Relaxed crystal structures

CaTeO4 (Pbcn), relaxed in r2SCAN+rVV10:
{"group": "Pbcn", "cell": {"a": 5.193, "b": 12.645, "c": 4.982}, "sites": [["Ca", "4c", 0, 0.1699, 0.25], ["Te", "4c", 0, 0.4278, 0.25], ["O", "8d", 0.2031, 0.4559, 0.5725], ["O", "8d", 0.2218, 0.3268, 0.1166]]}

CaBe2N2 (I4/mcm), relaxed in r2SCAN+rVV10:
{"group": "I4/mcm", "cell": {"a": 5.531, "c": 6.778}, "sites": [["Ca", "4a", 0, 0, 0.25], ["Be", "8h", 0.1259, 0.6259, 0], ["N", "8h", 0.3303, 0.8303, 0]]}

Ca3Al2N4 (C2/c), relaxed in r2SCAN+rVV10:
{"group": "C2/c", "cell": {"a": 10.527, "b": 8.206, "c": 5.472, "beta": 92.08}, "sites": [["Ca", "4e", 0, 0.1015, 0.25], ["Ca", "8f", 0.1155, 0.3623, 0.545], ["Al", "8f", 0.2045, 0.1189, 0.9116], ["N", "8f", 0.122, 0.3194, 0.0202], ["N", "8f", 0.1628, 0.0739, 0.5808]]}

Ca5Si2N6 (C2/c), relaxed in r2SCAN+rVV10:
{"group": "C2/c", "cell": {"a": 9.762, "b": 6.001, "c": 12.665, "beta": 100.33}, "sites": [["Ca", "4e", 0, 0.1188, 0.25], ["Ca", "8f", 0.0646, 0.2397, 0.999], ["Ca", "8f", 0.1535, 0.4138, 0.7165], ["Si", "8f", 0.2233, 0.3704, 0.424], ["N", "8f", 0.0581, 0.4572, 0.3725], ["N", "8f", 0.1507, 0.0412, 0.6476], ["N", "8f", 0.224, 0.068, 0.4373]]}

Ca3TeO6 (P21/c), relaxed in r2SCAN+rVV10:
{"group": "P2_1/c", "cell": {"a": 5.542, "b": 5.79, "c": 9.694, "beta": 124.56}, "sites": [["Ca", "2a", 0, 0, 0], ["Ca", "4e", 0.2292, 0.0556, 0.7454], ["Te", "2d", 0.5, 0, 0.5], ["O", "4e", 0.1681, 0.1782, 0.4502], ["O", "4e", 0.2609, 0.725, 0.4306], ["O", "4e", 0.3881, 0.0535, 0.2748]]}

Ca(NH2)2 (P21/c), relaxed in r2SCAN+rVV10:
{"group": "P2_1/c", "cell": {"a": 6.3, "b": 7.14, "c": 6.204, "beta": 109.71}, "sites": [["Ca", "4e", 0.25, 0.1216, 0.0033], ["N", "4e", 0.0071, 0.6437, 0.2761], ["N", "4e", 0.4732, 0.1137, 0.7494], ["H", "4e", 0.0474, 0.5945, 0.14], ["H", "4e", 0.1273, 0.744, 0.3444], ["H", "4e", 0.3909, 0.6838, 0.7661], ["H", "4e", 0.4252, 0.0257, 0.6111]]}

Ca2Si5N8 (Cc), relaxed in r2SCAN+rVV10:
{"group": "Cc", "cell": {"a": 14.319, "b": 5.589, "c": 9.654, "beta": 112.04}, "sites": [["Ca", "4a", 0, 0.236, 0], ["Ca", "4a", 0.1101, 0.2456, 0.6975], ["Si", "4a", 0.0574, 0.1947, 0.3518], ["Si", "4a", 0.254, 0.0034, 0.0613], ["Si", "4a", 0.2553, 0.2908, 0.3161], ["Si", "4a", 0.3552, 0.4975, 0.1244], ["Si", "4a", 0.3621, 0.2077, 0.8665], ["N", "4a", 0.1284, 0.0091, 0.4951], ["N", "4a", 0.1306, 0.3446, 0.2713], ["N", "4a", 0.2953, 0.2579, 0.1681], ["N", "4a", 0.295, 0.0171, 0.4139], ["N", "4a", 0.3028, 0.2479, 0.6739], ["N", "4a", 0.3334, 0.4858, 0.9331], ["N", "4a", 0.4807, 0.4973, 0.7162], ["N", "4a", 0.4865, 0.1386, 0.9284]]}

Ca(N3)2 (Fddd), relaxed in r2SCAN+rVV10:
{"group": "Fddd", "origin": 2, "cell": {"a": 5.882, "b": 11.012, "c": 11.136}, "sites": [["Ca", "8a", 0.125, 0.125, 0.125], ["N", "16g", 0.125, 0.125, 0.4993], ["N", "32h", 0.0256, 0.3056, 0.9985]]}

Sr(N3)2 (Fddd), relaxed in r2SCAN+rVV10:
{"group": "Fddd", "origin": 2, "cell": {"a": 6.082, "b": 11.547, "c": 11.613}, "sites": [["Sr", "8a", 0.125, 0.125, 0.125], ["N", "16g", 0.125, 0.125, 0.5002], ["N", "32h", 0.0193, 0.3079, 0.9983]]}
